Relaxed structures from a DFT study of interstitial F in amorphous In-Zn oxide (In:Zn = 1:3)

They can include metastable forms and reference structures, such as a clean host or a free molecule. Learned potentials proposed many of the starting structures, and made any amorphous part.

A periodic cell (FIn18O81Zn54, charge -1), relaxed in r2SCAN:
154
Lattice="12.4634 0 0 0 12.4634 0 0 0 12.4634" pbc="T T T"
Zn 7.537 10.887 0.006
O 10.5 3.372 0.072
O 10.529 6.923 0.163
O 3.328 3.643 0.319
Zn 7.658 7.73 0.412
Zn 4.362 2.013 0.808
Zn 7.177 4.712 0.819
Zn 4.024 5.407 0.814
Zn 11.111 5.007 0.853
In 10.574 9.057 0.95
O 6.172 11.814 0.987
O 0.697 1.984 1.113
Zn 2.868 8.144 1.232
O 4.841 8.758 1.194
Zn 10.033 12.069 1.193
Zn 9.046 2.739 1.273
Zn 1.612 3.884 1.277
O 0.127 8.434 1.4
Zn 0.757 10.442 1.355
O 8.933 10.35 1.385
In 4.317 10.945 1.398
O 3.302 0.47 1.584
O 2.584 6.332 1.744
O 5.798 2.547 1.878
O 5.688 5.575 1.871
Zn 6.735 0.887 1.973
O 8.784 0.968 1.971
O 2.479 9.929 1.978
O 11.528 11.045 2.046
O 8.653 4.45 2.08
O 7.802 7.537 2.273
O 11.379 5.663 2.684
In 5.712 7.584 2.796
O 10.196 8.258 2.935
Zn 0.363 1.669 3.008
In 9.304 6.179 2.955
Zn 5.478 4.017 3.063
O 1.377 3.385 3.237
In 12.19 7.738 3.421
In 8.554 9.47 3.449
Zn 3.073 0.469 3.569
Zn 2.946 6.359 3.664
O 6.489 9.496 3.653
O 4.097 11.247 3.659
O 11.066 1.104 3.872
Zn 0.214 4.769 3.869
O 6.764 0.565 3.991
In 8.875 0.725 4.084
O 3.888 4.736 4.123
O 3.878 8.11 4.079
In 11.655 11.44 4.078
O 1.167 0.246 4.177
In 2.652 9.805 4.158
O 1.149 6.465 4.314
O 0.513 9.607 4.273
Zn 5.917 11.315 4.274
O 9.36 11.185 4.535
Zn 2.75 3.277 4.714
O 6.275 3.684 4.823
O 6.125 6.866 4.837
O 8.849 5.566 4.947
O 3.76 1.548 5.04
Zn 5.749 1.815 5.122
Zn 5.534 8.76 5.344
O 11.735 4.016 5.44
O 11.333 7.257 5.358
Zn 10.92 2.246 5.478
Zn 8.032 3.875 5.505
Zn 5.19 5.265 5.474
O 8.989 2.166 5.611
O 8.738 8.713 5.71
Zn 10.592 5.486 5.782
Zn 7.782 7.001 5.812
Zn 0.768 0.551 6.076
O 6.236 10.687 6.058
Zn 0.615 6.871 6.207
O 11.913 11.468 6.176
Zn 0.451 9.831 6.301
O 2.417 9.909 6.416
O 2.099 3.279 6.518
In 8.246 10.585 6.654
O 11.855 1.638 7.119
O 5.754 1.663 7.065
Zn 0.249 3.425 7.066
O 2.207 6.44 7.084
Zn 3.003 8.152 7.147
In 10.367 8.156 7.094
O 4.878 8.532 7.157
In 3.69 1.244 7.332
O 4.809 5.15 7.389
O 0.002 8.401 7.47
O 7.832 3.767 7.56
O 10.377 6.111 7.603
O 8.748 12.446 7.641
O 1.774 0.439 7.728
Zn 8.534 1.914 7.717
O 7.467 6.757 7.708
Zn 10.738 11.968 7.659
Zn 5.332 10.394 7.78
In 2.7 4.638 8.021
Zn 5.489 6.869 7.954
O 10.006 10.046 7.95
In 5.802 3.428 8.185
Zn 2.316 11.033 8.164
Zn 8.678 5.366 8.354
O 4.125 11.711 8.501
O 7.16 10.14 8.564
O 3.761 2.824 8.717
O 0.408 4.298 8.758
Zn 0.358 1.215 8.978
Zn 11.523 5.65 9.141
Zn 7.436 8.275 9.123
F 2.872 8.102 9.228
Zn 7.494 11.977 9.249
Zn 0.65 8.517 9.285
O 11.399 12.367 9.441
O 1.204 10.324 9.569
O 8.832 2.034 9.74
O 9.251 7.923 9.681
O 5.798 7.492 9.782
O 9.778 5.039 9.959
O 6.238 0.647 10.053
O 2.725 4.893 10.147
In 9.675 9.872 10.059
O 0.059 6.963 10.156
O 5.819 3.884 10.257
Zn 4.586 12.238 10.422
Zn 9.822 0.603 10.511
O 0.772 2.028 10.743
Zn 3.86 3.258 10.697
Zn 0.982 4.052 10.654
Zn 2.89 6.698 10.703
Zn 6.019 5.748 10.777
O 8.629 11.477 10.836
Zn 6.905 2.175 10.852
Zn 9.261 3.529 10.964
Zn 12.134 11.384 10.986
Zn 9.402 6.584 11.073
Zn 2.31 10.03 11.137
O 3.793 1.323 11.404
In 5.166 8.616 11.51
O 11.182 9.716 11.486
O 4.172 10.529 11.495
O 7.197 9.125 11.713
O 4.521 6.561 11.787
O 2.13 8.162 11.822
O 7.619 6.085 11.885
O 10.897 0.319 12.104
Zn 11.789 2.023 12.181
O 7.759 3.11 12.235
In 0.278 7.101 12.209
O 1.241 11.41 12.159
In 1.973 0.89 12.33
O 0.498 4.953 12.41

A periodic cell (FIn18O81Zn54, charge -1), relaxed in HSE06:
154
Lattice="12.4634 0 0 0 12.4634 0 0 0 12.4634" pbc="T T T"
Zn 7.535 10.872 0.018
O 10.508 3.37 0.061
O 10.525 6.935 0.167
O 3.333 3.647 0.321
Zn 7.64 7.719 0.423
Zn 4.344 2.016 0.823
Zn 7.199 4.716 0.825
Zn 4.038 5.409 0.824
Zn 11.104 5.01 0.855
In 10.577 9.053 0.954
O 6.168 11.794 1.013
O 0.714 1.982 1.109
Zn 2.874 8.132 1.221
O 4.844 8.746 1.206
Zn 10.043 12.07 1.205
Zn 9.047 2.739 1.257
Zn 1.617 3.897 1.272
O 0.115 8.428 1.396
O 8.949 10.342 1.382
Zn 0.761 10.434 1.357
In 4.316 10.935 1.403
O 3.303 0.457 1.587
O 2.594 6.325 1.746
O 5.788 2.529 1.892
O 5.701 5.578 1.881
Zn 6.738 0.876 1.989
O 8.79 0.973 1.987
O 2.487 9.921 1.974
O 8.686 4.462 2.066
O 11.54 11.055 2.059
O 7.808 7.53 2.282
O 11.365 5.675 2.688
In 5.726 7.587 2.803
O 10.193 8.263 2.933
Zn 0.369 1.679 3.008
In 9.302 6.183 2.96
Zn 5.485 4.013 3.063
O 1.364 3.4 3.238
In 12.182 7.742 3.413
In 8.568 9.481 3.444
Zn 3.079 0.451 3.589
O 6.514 9.492 3.646
Zn 2.941 6.351 3.66
O 4.096 11.229 3.663
O 11.069 1.107 3.878
Zn 0.197 4.777 3.877
O 6.776 0.557 4.007
In 8.881 0.717 4.088
O 3.89 4.732 4.122
O 3.885 8.108 4.072
In 2.657 9.786 4.143
In 11.665 11.458 4.077
O 1.167 0.256 4.177
O 1.14 6.479 4.3
O 0.525 9.61 4.252
Zn 5.926 11.303 4.265
O 9.375 11.187 4.512
Zn 2.748 3.279 4.719
O 6.273 3.682 4.828
O 6.13 6.877 4.839
O 8.839 5.569 4.94
O 3.758 1.543 5.069
Zn 5.752 1.812 5.133
O 11.333 7.265 5.343
Zn 5.53 8.759 5.339
O 11.707 4.032 5.444
Zn 10.915 2.251 5.482
Zn 8.031 3.869 5.505
Zn 5.192 5.27 5.463
O 8.986 2.155 5.606
O 8.748 8.727 5.717
Zn 10.576 5.507 5.781
Zn 7.787 7.01 5.816
O 6.247 10.673 6.049
Zn 0.772 0.558 6.081
Zn 0.624 6.879 6.189
O 11.914 11.47 6.166
Zn 0.467 9.841 6.273
O 2.424 9.913 6.399
O 2.072 3.337 6.507
In 8.236 10.569 6.675
O 11.871 1.65 7.114
O 5.773 1.671 7.082
Zn 0.234 3.449 7.067
O 2.204 6.447 7.084
Zn 3 8.159 7.146
In 10.387 8.174 7.057
O 4.871 8.532 7.151
In 3.724 1.223 7.351
O 4.806 5.162 7.381
O 0.007 8.414 7.443
O 7.827 3.769 7.558
O 10.365 6.151 7.598
O 8.749 12.424 7.637
O 1.799 0.45 7.719
Zn 8.514 1.901 7.713
O 7.461 6.769 7.71
Zn 10.739 11.942 7.664
Zn 5.331 10.388 7.766
In 2.7 4.648 8.008
Zn 5.493 6.88 7.954
O 10.005 10.024 7.965
In 5.795 3.453 8.163
Zn 2.328 11.042 8.158
Zn 8.675 5.377 8.344
O 4.138 11.719 8.496
O 7.151 10.136 8.558
O 3.766 2.831 8.683
O 0.38 4.312 8.763
Zn 0.364 1.211 8.972
Zn 11.504 5.667 9.139
Zn 7.424 8.277 9.14
F 2.867 8.079 9.228
Zn 0.656 8.517 9.26
Zn 7.5 11.955 9.264
O 11.408 12.359 9.439
O 1.23 10.315 9.557
O 8.829 2.02 9.738
O 9.216 7.933 9.734
O 5.782 7.494 9.79
O 9.762 5.04 9.953
O 6.255 0.609 10.102
O 2.72 4.882 10.126
In 9.699 9.854 10.067
O 5.818 3.882 10.232
O 0.021 6.993 10.157
Zn 4.589 12.229 10.438
Zn 9.82 0.579 10.499
Zn 0.976 4.052 10.644
O 0.777 2.024 10.744
Zn 3.857 3.247 10.675
Zn 2.889 6.685 10.705
Zn 6.911 2.185 10.827
Zn 6.012 5.749 10.778
O 8.646 11.445 10.833
Zn 9.269 3.518 10.956
Zn 12.118 11.404 11.019
Zn 9.392 6.569 11.084
Zn 2.297 10.02 11.143
O 3.777 1.321 11.402
In 5.158 8.609 11.523
O 11.181 9.727 11.503
O 4.164 10.509 11.506
O 7.165 9.118 11.739
O 4.514 6.565 11.789
O 2.11 8.145 11.822
O 7.606 6.084 11.889
O 10.888 0.33 12.106
Zn 11.802 2.022 12.187
O 7.76 3.109 12.229
In 0.258 7.108 12.197
O 1.243 11.418 12.162
In 1.978 0.886 12.337
O 0.49 4.972 12.406
